Relaxed point defects in SrPd2 (Fd-3m)

Each is one defect in a periodic cell, named by the atoms that it adds and removes. Nearby atoms may have rearranged, and its site needn't be the most stable one. Unless it was free, the lattice is the bulk crystal's, which may come from another functional.

One Pd vacancy (Pd31Sr16), relaxed in r2SCAN:
47
Lattice="7.8579 -7.8579 0 7.8579 0 -7.8579 -15.7157 15.7157 15.7157" pbc="T T T"
Pd 5.894 -1.964 -3.906
Sr 8.844 -2.945 -2.945
Sr 4.912 0.986 -2.945
Pd 5.894 -3.906 -1.964
Pd 3.952 -1.964 -1.964
Sr 6.886 -0.972 -0.972
Sr 2.945 2.945 -0.986
Pd 3.929 0 0
Pd 0 3.929 0
Sr 4.912 -2.945 0.986
Sr 0.972 0.972 0.972
Pd 3.906 1.964 1.964
Pd 1.964 3.906 1.964
Pd 0.011 5.892 1.974
Pd -1.966 7.869 1.974
Sr 2.945 -0.986 2.945
Sr -0.986 2.945 2.945
Pd 0 0 3.929
Pd 1.964 1.964 3.906
Pd -3.929 3.929 3.929
Pd -1.963 5.895 3.931
Sr 0.995 4.899 4.899
Sr -2.959 8.853 4.899
Pd 0.011 1.974 5.892
Pd -1.963 3.931 5.895
Pd -3.927 5.895 5.895
Pd -5.884 7.869 5.892
Sr -0.986 6.872 6.872
Sr -4.899 10.817 6.862
Pd -1.974 9.824 7.847
Pd -5.892 13.742 7.847
Pd -1.966 1.974 7.869
Pd -5.884 5.892 7.869
Pd -3.929 7.858 7.858
Pd -7.858 11.787 7.858
Sr -6.872 8.844 8.844
Sr -2.959 4.899 8.853
Pd -1.974 7.847 9.824
Pd -3.931 9.821 9.821
Pd -5.895 11.785 9.821
Pd -7.869 13.742 9.824
Sr -4.899 6.862 10.817
Sr -8.853 10.817 10.817
Pd -7.858 7.858 11.787
Pd -5.895 9.821 11.785
Pd -5.892 7.847 13.742
Pd -7.869 9.824 13.742
